Relaxed structures from a DFT study of these cases:
- bis(2,4-dimethylpentadienyl)ruthenium adsorbed on bare Ru(0001)
- the reaction Ru(dmpd)2 → C14H21Ru* + H* (by C-H scission; Ru(dmpd)2 = bis(2,4-dimethylpentadienyl)ruthenium) on bare Ru(0001)

They can include metastable forms and reference structures, such as a clean host or a free molecule. Learned potentials proposed many of the starting structures, and made any amorphous part.

A slab (C14H22Ru65), relaxed in r2SCAN+rVV10 with the first 32 atoms held:
101
Lattice="10.788 0 0 -5.394 9.3427 0 0 0 30" pbc="T T F"
Ru 0 1.557 6
Ru 2.697 1.557 6
Ru 5.394 1.557 6
Ru 8.091 1.557 6
Ru -1.348 3.893 6
Ru 1.348 3.893 6
Ru 4.045 3.893 6
Ru 6.743 3.893 6
Ru -2.697 6.228 6
Ru 0 6.228 6
Ru 2.697 6.228 6
Ru 5.394 6.228 6
Ru -4.045 8.564 6
Ru -1.348 8.564 6
Ru 1.348 8.564 6
Ru 4.045 8.564 6
Ru 1.348 0.779 8.126
Ru 4.045 0.779 8.126
Ru 6.743 0.779 8.126
Ru 9.44 0.779 8.126
Ru 0 3.114 8.126
Ru 2.697 3.114 8.126
Ru 5.394 3.114 8.126
Ru 8.091 3.114 8.126
Ru -1.348 5.45 8.126
Ru 1.348 5.45 8.126
Ru 4.045 5.45 8.126
Ru 6.743 5.45 8.126
Ru -2.697 7.786 8.126
Ru 0 7.786 8.126
Ru 2.697 7.786 8.126
Ru 5.394 7.786 8.126
Ru 2.697 1.545 10.245
Ru 1.336 3.901 10.25
Ru 4.046 3.904 10.236
Ru -2.708 6.238 10.247
Ru -1.35 8.55 10.245
Ru 1.334 8.569 10.243
Ru 5.377 1.547 10.264
Ru -0.006 1.555 10.26
Ru 8.088 1.555 10.254
Ru -1.355 3.897 10.259
Ru 6.74 3.896 10.259
Ru -0.011 6.228 10.252
Ru 2.689 6.223 10.257
Ru 5.392 6.226 10.251
Ru -4.039 8.573 10.251
Ru 4.04 8.57 10.25
Ru 1.29 0.785 12.289
Ru 6.728 0.767 12.331
Ru 9.458 0.77 12.287
Ru 0.015 3.088 12.289
Ru 2.701 3.129 12.296
Ru 5.388 3.128 12.293
Ru 8.097 3.11 12.315
Ru 6.715 5.441 12.299
Ru 1.363 5.486 12.285
Ru 4.038 5.491 12.292
Ru 0.031 7.762 12.315
Ru 2.697 7.757 12.279
Ru 5.347 7.807 12.283
Ru 4.012 0.881 12.395
Ru -1.348 5.412 12.415
Ru -2.719 7.81 12.397
H -3.626 7.051 13.907
C 4.027 2.246 14.068
H 3.26 3.1 14.146
C -2.447 4.623 14.127
H 6.654 1.08 14.245
H 5.013 2.768 14.279
H 8.304 3.513 14.322
H -0.129 3.31 14.499
H 7.41 5.079 14.5
Ru -1.141 8.538 14.523
C 6.41 0.026 14.593
C -1.187 5.228 14.575
H 1.901 8.734 14.597
C -3.148 7.815 14.654
H 1.542 1.548 14.844
H 0.884 4.7 14.966
H -3.943 8.488 14.968
C -0.119 4.27 15.052
C 3.669 1.323 15.178
C -1.196 6.468 15.383
C 2.261 1.569 15.672
C -2.339 7.268 15.715
C 5.759 0.011 15.874
C 4.523 0.667 16.115
H 2.2 2.569 16.117
H -0.289 4.004 16.107
H -0.479 6.397 16.203
H 1.947 0.842 16.418
H 1.54 7.724 16.622
C 1.032 8.614 16.999
H 4.085 0.471 17.09
C -2.715 7.476 17.154
H -3.306 8.379 17.311
H -3.326 6.628 17.483
H 1.791 9.249 17.466
H -1.836 7.508 17.8
H 0.323 8.317 17.772

A slab (C14H22Ru65), relaxed in r2SCAN+rVV10 with the first 32 atoms held:
101
Lattice="10.788 0 0 -5.394 9.3427 0 0 0 30" pbc="T T F"
Ru 0 1.557 6
Ru 2.697 1.557 6
Ru 5.394 1.557 6
Ru 8.091 1.557 6
Ru -1.348 3.893 6
Ru 1.348 3.893 6
Ru 4.045 3.893 6
Ru 6.743 3.893 6
Ru -2.697 6.228 6
Ru 0 6.228 6
Ru 2.697 6.228 6
Ru 5.394 6.228 6
Ru -4.045 8.564 6
Ru -1.348 8.564 6
Ru 1.348 8.564 6
Ru 4.045 8.564 6
Ru 1.348 0.779 8.126
Ru 4.045 0.779 8.126
Ru 6.743 0.779 8.126
Ru 9.44 0.779 8.126
Ru 0 3.114 8.126
Ru 2.697 3.114 8.126
Ru 5.394 3.114 8.126
Ru 8.091 3.114 8.126
Ru -1.348 5.45 8.126
Ru 1.348 5.45 8.126
Ru 4.045 5.45 8.126
Ru 6.743 5.45 8.126
Ru -2.697 7.786 8.126
Ru 0 7.786 8.126
Ru 2.697 7.786 8.126
Ru 5.394 7.786 8.126
Ru 5.387 1.561 10.249
Ru -1.353 3.892 10.247
Ru 6.743 3.891 10.246
Ru -2.699 6.232 10.244
Ru -1.351 8.566 10.249
Ru 0.001 1.56 10.254
Ru 2.694 1.552 10.259
Ru 8.09 1.559 10.257
Ru 1.344 3.899 10.255
Ru 4.046 3.898 10.255
Ru -0.001 6.228 10.251
Ru 2.694 6.238 10.266
Ru 5.39 6.229 10.251
Ru -4.047 8.565 10.25
Ru 1.35 8.565 10.265
Ru 4.041 8.566 10.268
Ru 1.37 0.786 12.296
Ru 4.013 0.79 12.294
Ru 6.706 0.784 12.331
Ru 9.47 0.79 12.335
Ru 0.011 3.141 12.295
Ru 2.694 3.116 12.302
Ru 5.377 3.145 12.293
Ru 8.088 3.165 12.289
Ru -1.364 5.434 12.3
Ru 1.345 5.43 12.298
Ru 4.042 5.429 12.298
Ru 6.751 5.435 12.301
Ru -2.7 7.791 12.296
Ru -0.031 7.763 12.297
Ru 2.694 7.764 12.348
Ru 5.422 7.766 12.299
H 7.214 1.363 14.185
H 8.951 1.41 14.237
H 5.583 7.343 14.479
H -0.333 7.406 14.476
C 6.573 0.674 14.776
C 9.519 0.727 14.899
C 2.677 7.987 14.944
H 5.597 1.074 15.02
C 1.384 8.627 15.016
C 3.948 8.656 15.017
H -0.294 1.112 15.172
H 2.692 6.934 15.21
C 0.206 7.774 15.377
C 5.133 7.814 15.38
H 5.922 8.415 15.831
H 0.498 6.883 15.934
H -0.53 8.349 15.94
H 4.868 6.981 16.034
Ru 8.013 0.352 16.449
H 5.229 2.541 16.758
H 7.482 3.113 16.805
H 4.612 1.019 17.43
C 7.783 2.265 17.415
C 5.288 1.858 17.606
C 6.709 1.426 17.853
H 8.638 2.468 18.041
H 4.86 8.773 17.982
C 9.388 0.072 18.118
H 3.546 6.767 18.083
H 1.785 6.814 18.28
C 6.917 0.111 18.352
C 2.766 8.744 18.379
H 4.927 2.401 18.485
H 0.627 8.86 18.513
H 9.62 1.016 18.59
C 2.726 7.258 18.608
H 2.85 7.042 19.674

A slab (C14H22Ru65), relaxed in r2SCAN+rVV10 with the first 32 atoms held:
101
Lattice="10.788 0 0 -5.394 9.3427 0 0 0 30" pbc="T T F"
Ru 0 1.557 6
Ru 2.697 1.557 6
Ru 5.394 1.557 6
Ru 8.091 1.557 6
Ru -1.348 3.893 6
Ru 1.348 3.893 6
Ru 4.045 3.893 6
Ru 6.743 3.893 6
Ru -2.697 6.228 6
Ru 0 6.228 6
Ru 2.697 6.228 6
Ru 5.394 6.228 6
Ru -4.045 8.564 6
Ru -1.348 8.564 6
Ru 1.348 8.564 6
Ru 4.045 8.564 6
Ru 1.348 0.779 8.126
Ru 4.045 0.779 8.126
Ru 6.743 0.779 8.126
Ru 9.44 0.779 8.126
Ru 0 3.114 8.126
Ru 2.697 3.114 8.126
Ru 5.394 3.114 8.126
Ru 8.091 3.114 8.126
Ru -1.348 5.45 8.126
Ru 1.348 5.45 8.126
Ru 4.045 5.45 8.126
Ru 6.743 5.45 8.126
Ru -2.697 7.786 8.126
Ru 0 7.786 8.126
Ru 2.697 7.786 8.126
Ru 5.394 7.786 8.126
Ru 0 1.551 10.239
Ru -1.362 3.895 10.218
Ru 1.351 3.911 10.222
Ru -2.697 6.232 10.202
Ru 0.003 6.232 10.241
Ru 2.701 6.236 10.245
Ru 2.68 1.549 10.273
Ru 5.383 1.556 10.264
Ru 8.083 1.552 10.255
Ru 4.046 3.9 10.252
Ru 6.726 3.883 10.251
Ru 5.391 6.238 10.279
Ru -4.033 8.566 10.274
Ru -1.377 8.563 10.291
Ru 1.348 8.57 10.25
Ru 4.058 8.571 10.274
Ru 6.748 0.782 12.298
Ru 9.396 0.785 12.299
Ru -0.003 3.143 12.265
Ru 5.414 3.132 12.292
Ru 8.064 3.075 12.271
Ru 2.693 3.167 12.294
Ru -1.343 5.444 12.281
Ru 4.02 5.447 12.295
Ru 6.723 5.42 12.301
Ru 1.371 5.508 12.279
Ru 0.046 7.791 12.293
Ru 2.679 7.79 12.295
Ru 4.034 0.767 12.357
Ru -2.692 7.79 12.444
Ru 5.403 7.813 12.367
Ru 1.339 0.851 12.452
C -2.608 6.155 13.919
C 1.203 2.421 13.992
H -1.799 5.266 14.002
H 0.404 3.282 14.056
H 2.154 2.988 14.243
H 7.211 5.565 14.151
H 3.834 1.779 14.301
H 5.469 6.706 14.262
H 9.568 1.009 14.617
H -0.21 7.473 14.692
C 3.8 0.861 14.916
C 5.502 7.63 14.87
Ru -3.428 8.927 14.863
H 4.784 0.407 15.012
H 4.514 8.072 14.98
C 0.84 1.538 15.122
C -2.287 6.964 15.112
C -0.638 1.492 15.42
H -1.047 2.505 15.512
C -0.821 6.989 15.467
H -0.431 5.969 15.557
C 6.229 7.567 16.109
C 3.076 0.917 16.157
C 1.695 1.245 16.222
C -3.179 7.233 16.187
H 9.942 0.946 16.339
H -0.645 7.514 16.405
H 1.217 1.067 17.182
H -2.721 7.389 17.162
H 4.667 8.503 17.271
H -0.76 9.306 17.309
C 5.511 7.828 17.405
C 3.784 0.628 17.452
H 4.18 1.569 17.848
H 5.103 6.881 17.773
H 3.118 0.206 18.207
H -4.616 8.226 18.177

A slab (C14H22Ru65), relaxed in r2SCAN+rVV10 with the first 32 atoms held:
101
Lattice="10.788 0 0 -5.394 9.3427 0 0 0 30" pbc="T T F"
Ru 0 1.557 6
Ru 2.697 1.557 6
Ru 5.394 1.557 6
Ru 8.091 1.557 6
Ru -1.348 3.893 6
Ru 1.348 3.893 6
Ru 4.045 3.893 6
Ru 6.743 3.893 6
Ru -2.697 6.228 6
Ru 0 6.228 6
Ru 2.697 6.228 6
Ru 5.394 6.228 6
Ru -4.045 8.564 6
Ru -1.348 8.564 6
Ru 1.348 8.564 6
Ru 4.045 8.564 6
Ru 1.348 0.779 8.126
Ru 4.045 0.779 8.126
Ru 6.743 0.779 8.126
Ru 9.44 0.779 8.126
Ru 0 3.114 8.126
Ru 2.697 3.114 8.126
Ru 5.394 3.114 8.126
Ru 8.091 3.114 8.126
Ru -1.348 5.45 8.126
Ru 1.348 5.45 8.126
Ru 4.045 5.45 8.126
Ru 6.743 5.45 8.126
Ru -2.697 7.786 8.126
Ru 0 7.786 8.126
Ru 2.697 7.786 8.126
Ru 5.394 7.786 8.126
Ru 1.345 3.89 10.244
Ru -0.006 6.23 10.245
Ru 2.698 6.231 10.25
Ru -0.005 1.559 10.252
Ru 2.693 1.559 10.253
Ru 5.389 1.558 10.253
Ru 8.086 1.561 10.257
Ru -1.346 3.897 10.253
Ru 4.04 3.898 10.251
Ru 6.741 3.891 10.257
Ru -2.7 6.228 10.256
Ru 5.388 6.238 10.265
Ru -4.049 8.562 10.261
Ru -1.353 8.562 10.257
Ru 1.347 8.561 10.251
Ru 4.051 8.557 10.266
Ru 1.337 0.816 12.329
Ru 4.086 0.806 12.289
Ru 6.713 0.78 12.296
Ru 9.398 0.803 12.297
Ru -0.015 3.145 12.293
Ru 2.714 3.143 12.295
Ru 5.376 3.095 12.296
Ru 8.097 3.12 12.292
Ru -1.331 5.429 12.295
Ru 4.006 5.44 12.295
Ru 6.739 5.409 12.303
Ru 1.342 5.45 12.305
Ru -2.67 7.769 12.334
Ru 0.028 7.79 12.297
Ru 2.667 7.765 12.295
Ru 5.373 7.781 12.356
H 2.104 0.652 14.184
H -2.374 8.513 14.222
H 6.438 4.998 14.332
H 8.97 0.982 14.406
C 1.165 0.851 14.741
C -2.72 7.659 14.845
C 5.529 7.877 14.802
C -4.041 7.103 14.883
C -5.34 9.318 14.926
H 1.021 1.888 15.017
H -1.915 6.992 15.126
H 4.625 7.338 15.067
C 6.601 5.652 15.227
C 9.515 0.568 15.287
H 7.501 5.268 15.705
H 3.449 9.18 15.738
H 5.725 5.461 15.849
H 9.645 1.424 15.952
Ru -3.829 8.734 16.387
H 3.67 1.216 16.838
H 2.052 2.889 16.818
C 3.076 0.516 17.42
H 0.41 2.637 17.442
C 1.47 2.467 17.638
C 1.802 1.014 17.845
H -3.542 6.289 17.849
H 4.853 6.414 17.911
C -3.421 7.355 18.021
H -1.724 9.207 18.044
H 4.006 7.957 18.12
C 0.76 0.161 18.299
C -4.624 8.073 18.28
H -0.206 0.633 18.455
H 1.735 3.021 18.544
C 4.853 7.358 18.457
H -2.5 7.609 18.525
H 4.701 7.119 19.514

A slab (C14H22Ru65), relaxed in r2SCAN+rVV10 with the first 32 atoms held:
101
Lattice="10.788 0 0 -5.394 9.3427 0 0 0 30" pbc="T T F"
Ru 0 1.557 6
Ru 2.697 1.557 6
Ru 5.394 1.557 6
Ru 8.091 1.557 6
Ru -1.348 3.893 6
Ru 1.348 3.893 6
Ru 4.045 3.893 6
Ru 6.743 3.893 6
Ru -2.697 6.228 6
Ru 0 6.228 6
Ru 2.697 6.228 6
Ru 5.394 6.228 6
Ru -4.045 8.564 6
Ru -1.348 8.564 6
Ru 1.348 8.564 6
Ru 4.045 8.564 6
Ru 1.348 0.779 8.126
Ru 4.045 0.779 8.126
Ru 6.743 0.779 8.126
Ru 9.44 0.779 8.126
Ru 0 3.114 8.126
Ru 2.697 3.114 8.126
Ru 5.394 3.114 8.126
Ru 8.091 3.114 8.126
Ru -1.348 5.45 8.126
Ru 1.348 5.45 8.126
Ru 4.045 5.45 8.126
Ru 6.743 5.45 8.126
Ru -2.697 7.786 8.126
Ru 0 7.786 8.126
Ru 2.697 7.786 8.126
Ru 5.394 7.786 8.126
Ru 2.697 6.226 10.244
Ru 1.345 8.567 10.25
Ru 4.048 8.567 10.243
Ru -0.002 1.557 10.254
Ru 2.699 1.558 10.261
Ru 5.386 1.551 10.265
Ru 8.088 1.554 10.252
Ru -1.348 3.892 10.252
Ru 1.35 3.894 10.257
Ru 4.047 3.895 10.255
Ru 6.742 3.897 10.256
Ru -2.7 6.227 10.256
Ru 0.002 6.233 10.252
Ru 5.386 6.232 10.253
Ru -4.047 8.562 10.251
Ru -1.347 8.577 10.266
Ru 1.32 0.755 12.33
Ru 6.766 0.756 12.295
Ru 9.402 0.785 12.295
Ru -0.048 3.142 12.29
Ru 5.426 3.139 12.302
Ru 8.112 3.115 12.296
Ru 2.695 3.152 12.332
Ru -1.34 5.433 12.297
Ru 1.328 5.478 12.297
Ru 4.052 5.479 12.295
Ru 6.732 5.458 12.293
Ru -2.702 7.745 12.296
Ru 0.026 7.777 12.296
Ru 2.697 7.786 12.305
Ru 5.374 7.764 12.293
Ru 4.055 0.769 12.356
H 1.08 1.503 14.179
H 1.905 3.032 14.222
H 5.944 3.008 14.355
H -2.512 7.303 14.448
C 1.363 0.598 14.757
C 3.88 0.85 14.84
C 2.815 3.164 14.845
C 3.95 2.291 14.905
C 2.669 0.067 14.967
H -4.867 9.306 15.025
H 4.797 0.333 15.107
H 2.994 4.197 15.118
C 5.282 2.886 15.248
C -2.581 7.967 15.34
H 5.174 3.88 15.678
H 5.862 2.242 15.912
H -3.457 7.62 15.89
H -1.673 7.78 15.914
Ru 2.417 1.682 16.401
H 9.926 0.383 16.811
H -0.215 2.618 16.824
C 0.684 2.453 17.413
H 5.552 8.43 17.466
C 10.568 0.096 17.644
H 5.46 1.006 17.946
C 0.877 1.104 17.853
H 4.391 3.156 17.864
C 3.403 2.735 18.032
H 0.953 3.297 18.03
H -0.859 8.857 18.192
C 2.13 0.623 18.321
C 3.37 1.338 18.305
H 9.941 0.065 18.541
C 4.639 0.554 18.504
H 2.722 3.416 18.522
H -3.199 8.894 18.489
H 4.921 0.566 19.561

A slab (C14H22Ru65), relaxed in r2SCAN+rVV10 with the first 32 atoms held:
101
Lattice="10.788 0 0 -5.394 9.3427 0 0 0 30" pbc="T T F"
Ru 0 1.557 6
Ru 2.697 1.557 6
Ru 5.394 1.557 6
Ru 8.091 1.557 6
Ru -1.348 3.893 6
Ru 1.348 3.893 6
Ru 4.045 3.893 6
Ru 6.743 3.893 6
Ru -2.697 6.228 6
Ru 0 6.228 6
Ru 2.697 6.228 6
Ru 5.394 6.228 6
Ru -4.045 8.564 6
Ru -1.348 8.564 6
Ru 1.348 8.564 6
Ru 4.045 8.564 6
Ru 1.348 0.779 8.126
Ru 4.045 0.779 8.126
Ru 6.743 0.779 8.126
Ru 9.44 0.779 8.126
Ru 0 3.114 8.126
Ru 2.697 3.114 8.126
Ru 5.394 3.114 8.126
Ru 8.091 3.114 8.126
Ru -1.348 5.45 8.126
Ru 1.348 5.45 8.126
Ru 4.045 5.45 8.126
Ru 6.743 5.45 8.126
Ru -2.697 7.786 8.126
Ru 0 7.786 8.126
Ru 2.697 7.786 8.126
Ru 5.394 7.786 8.126
Ru 5.395 1.552 10.238
Ru 4.032 3.896 10.218
Ru 6.745 3.911 10.222
Ru -2.693 6.236 10.246
Ru 2.697 6.233 10.203
Ru 5.398 6.232 10.241
Ru 8.073 1.549 10.273
Ru -0.011 1.556 10.265
Ru 2.689 1.553 10.255
Ru -1.348 3.9 10.253
Ru 1.332 3.883 10.251
Ru -0.003 6.238 10.279
Ru -4.046 8.57 10.251
Ru -1.336 8.571 10.273
Ru 1.361 8.566 10.274
Ru 4.017 8.563 10.29
Ru 1.354 0.782 12.298
Ru 4.002 0.786 12.298
Ru 0.02 3.131 12.292
Ru 2.67 3.075 12.272
Ru 5.392 3.144 12.265
Ru 8.088 3.167 12.294
Ru -1.374 5.446 12.296
Ru 1.329 5.421 12.301
Ru 4.051 5.445 12.281
Ru 6.764 5.508 12.279
Ru -2.716 7.791 12.294
Ru 5.441 7.791 12.293
Ru 9.428 0.767 12.356
Ru 0.01 7.814 12.366
Ru 2.701 7.791 12.446
Ru 6.733 0.85 12.454
C 2.782 6.157 13.919
C 6.593 2.42 13.993
H 3.595 5.272 14.002
H 5.796 3.283 14.055
H 1.814 5.564 14.149
H 7.544 2.984 14.246
H 9.219 1.769 14.299
H 0.067 6.696 14.263
H 4.168 1.001 14.614
H 5.179 7.445 14.695
C 9.185 0.854 14.919
C 0.098 7.622 14.868
Ru 1.958 8.922 14.864
H 10.168 0.399 15.016
H -0.89 8.063 14.976
C 6.225 1.537 15.121
C 3.098 6.961 15.118
C 4.746 1.49 15.414
H 4.335 2.503 15.498
C 4.563 6.984 15.479
H 4.944 5.962 15.592
C 0.823 7.563 16.108
C 8.46 0.914 16.159
C 7.078 1.24 16.221
C 2.202 7.227 16.19
H 4.537 0.949 16.336
H 4.739 7.525 16.406
H 6.598 1.062 17.181
H 2.658 7.384 17.166
H -0.745 8.497 17.262
H 4.629 9.315 17.312
C 0.102 7.828 17.402
C 9.164 0.624 17.456
H -0.3 6.881 17.776
H 9.545 1.567 17.861
H 8.5 0.188 18.205
H 0.76 8.236 18.173

A slab (C14H22Ru65), relaxed in r2SCAN+rVV10 with the first 32 atoms held:
101
Lattice="10.788 0 0 -5.394 9.3427 0 0 0 30" pbc="T T F"
Ru 0 1.557 6
Ru 2.697 1.557 6
Ru 5.394 1.557 6
Ru 8.091 1.557 6
Ru -1.348 3.893 6
Ru 1.348 3.893 6
Ru 4.045 3.893 6
Ru 6.743 3.893 6
Ru -2.697 6.228 6
Ru 0 6.228 6
Ru 2.697 6.228 6
Ru 5.394 6.228 6
Ru -4.045 8.564 6
Ru -1.348 8.564 6
Ru 1.348 8.564 6
Ru 4.045 8.564 6
Ru 1.348 0.779 8.126
Ru 4.045 0.779 8.126
Ru 6.743 0.779 8.126
Ru 9.44 0.779 8.126
Ru 0 3.114 8.126
Ru 2.697 3.114 8.126
Ru 5.394 3.114 8.126
Ru 8.091 3.114 8.126
Ru -1.348 5.45 8.126
Ru 1.348 5.45 8.126
Ru 4.045 5.45 8.126
Ru 6.743 5.45 8.126
Ru -2.697 7.786 8.126
Ru 0 7.786 8.126
Ru 2.697 7.786 8.126
Ru 5.394 7.786 8.126
Ru 2.696 1.542 10.247
Ru 1.335 3.902 10.248
Ru 4.045 3.9 10.233
Ru -2.709 6.243 10.246
Ru -0.01 6.233 10.247
Ru -1.337 8.556 10.214
Ru 1.334 8.571 10.243
Ru -0.009 1.559 10.257
Ru 5.381 1.555 10.263
Ru 8.089 1.554 10.254
Ru -1.356 3.895 10.253
Ru 6.734 3.894 10.261
Ru 2.69 6.224 10.266
Ru 5.387 6.229 10.26
Ru -4.031 8.566 10.259
Ru 4.041 8.57 10.259
Ru 1.283 0.792 12.286
Ru 6.729 0.769 12.33
Ru 9.456 0.788 12.286
Ru 0.01 3.09 12.285
Ru 2.691 3.128 12.297
Ru 5.383 3.122 12.296
Ru 8.093 3.11 12.314
Ru 6.731 5.446 12.305
Ru 1.344 5.479 12.285
Ru 4.033 5.469 12.314
Ru 0.003 7.774 12.308
Ru 2.67 7.768 12.301
Ru 5.372 7.814 12.314
Ru 4.015 0.881 12.372
Ru -1.357 5.422 12.397
Ru -2.752 7.775 12.404
H 4.015 7.007 13.402
C 3.995 2.2 14.086
C -2.498 4.636 14.079
H 3.237 3.064 14.152
H 6.576 1.081 14.302
H 4.979 2.711 14.31
H 8.258 3.53 14.306
H 7.347 5.109 14.417
C -3.234 7.847 14.391
Ru -1.209 8.561 14.488
C 6.351 0.034 14.649
H -0.152 3.395 14.558
C -1.266 5.275 14.562
H 1.842 8.744 14.636
H -4.104 8.455 14.666
H 1.484 1.546 14.819
H 0.806 4.821 15.018
C -0.186 4.361 15.092
C 3.602 1.278 15.192
C -1.373 6.526 15.341
C -2.604 7.257 15.514
C 2.187 1.534 15.662
C 0.278 9.311 15.912
C 4.433 0.615 16.148
H 2.131 2.523 16.131
H -0.373 4.122 16.15
H -0.775 6.465 16.253
H 1.85 0.789 16.38
H 1.416 7.635 16.614
C -3.171 7.4 16.902
H -3.913 8.195 16.972
C 0.904 8.51 17.019
H 3.971 0.395 17.107
H -3.669 6.463 17.175
H 1.651 9.113 17.544
H -2.388 7.571 17.645
H 0.165 8.178 17.75

A slab (C14H22Ru65), relaxed in r2SCAN+rVV10 with the first 32 atoms held:
101
Lattice="10.788 0 0 -5.394 9.3427 0 0 0 30" pbc="T T F"
Ru 0 1.557 6
Ru 2.697 1.557 6
Ru 5.394 1.557 6
Ru 8.091 1.557 6
Ru -1.348 3.893 6
Ru 1.348 3.893 6
Ru 4.045 3.893 6
Ru 6.743 3.893 6
Ru -2.697 6.228 6
Ru 0 6.228 6
Ru 2.697 6.228 6
Ru 5.394 6.228 6
Ru -4.045 8.564 6
Ru -1.348 8.564 6
Ru 1.348 8.564 6
Ru 4.045 8.564 6
Ru 1.348 0.779 8.126
Ru 4.045 0.779 8.126
Ru 6.743 0.779 8.126
Ru 9.44 0.779 8.126
Ru 0 3.114 8.126
Ru 2.697 3.114 8.126
Ru 5.394 3.114 8.126
Ru 8.091 3.114 8.126
Ru -1.348 5.45 8.126
Ru 1.348 5.45 8.126
Ru 4.045 5.45 8.126
Ru 6.743 5.45 8.126
Ru -2.697 7.786 8.126
Ru 0 7.786 8.126
Ru 2.697 7.786 8.126
Ru 5.394 7.786 8.126
Ru 2.683 1.572 10.225
Ru 5.391 1.566 10.247
Ru 8.11 1.566 10.214
Ru -2.699 6.234 10.246
Ru 2.697 6.233 10.215
Ru 4.029 8.572 10.247
Ru -0.002 1.566 10.252
Ru -1.351 3.9 10.266
Ru 1.353 3.897 10.27
Ru 4.047 3.889 10.282
Ru 6.737 3.897 10.254
Ru 0.007 6.232 10.251
Ru 5.39 6.229 10.253
Ru -4.05 8.565 10.26
Ru -1.346 8.571 10.259
Ru 1.351 8.571 10.266
Ru 1.351 0.77 12.28
Ru 3.99 0.765 12.301
Ru 6.77 0.786 12.291
Ru 9.433 0.812 12.281
Ru -0.026 3.125 12.295
Ru 8.12 3.125 12.284
Ru -1.368 5.423 12.288
Ru 1.342 5.458 12.309
Ru 4.051 5.476 12.311
Ru 6.761 5.481 12.29
Ru -2.74 7.781 12.28
Ru 5.412 7.799 12.29
Ru 2.696 3.096 12.366
Ru 5.411 3.081 12.358
Ru -0.049 7.827 12.399
Ru 2.707 7.817 12.417
H -0.099 6.823 13.986
C 2.71 6.506 14.121
H 5.298 3.535 14.28
H 3.635 5.913 14.338
H 1.817 5.928 14.439
Ru 5.479 0.461 14.47
H 1.13 0.968 14.593
C 2.746 3.075 14.576
C -0.461 7.728 14.637
H 5.011 7.797 14.585
C 2.819 7.894 14.589
C 5.967 2.706 14.656
H 6.999 3.052 14.718
H 1.693 3.33 14.736
H 3.392 3.878 14.919
H -1.477 7.484 14.946
H 9.727 0.036 15.033
C 4.183 8.298 15.116
C 3.045 1.799 15.185
C 1.882 0.87 15.393
C 1.75 8.585 15.355
H -3.219 9.165 15.46
C 0.435 8.123 15.698
C 4.205 1.497 15.938
C 5.521 2.067 15.868
H 4.277 8.021 16.177
H 2.199 9.166 16.163
H 1.362 1.15 16.32
H 4.039 0.817 16.772
H 7.455 2.045 16.807
C 6.402 2.133 17.081
C 0.008 7.952 17.127
H -1.074 8.052 17.247
H 0.276 6.942 17.457
H 6.274 3.101 17.577
H 6.157 1.359 17.808
H 0.509 8.651 17.796
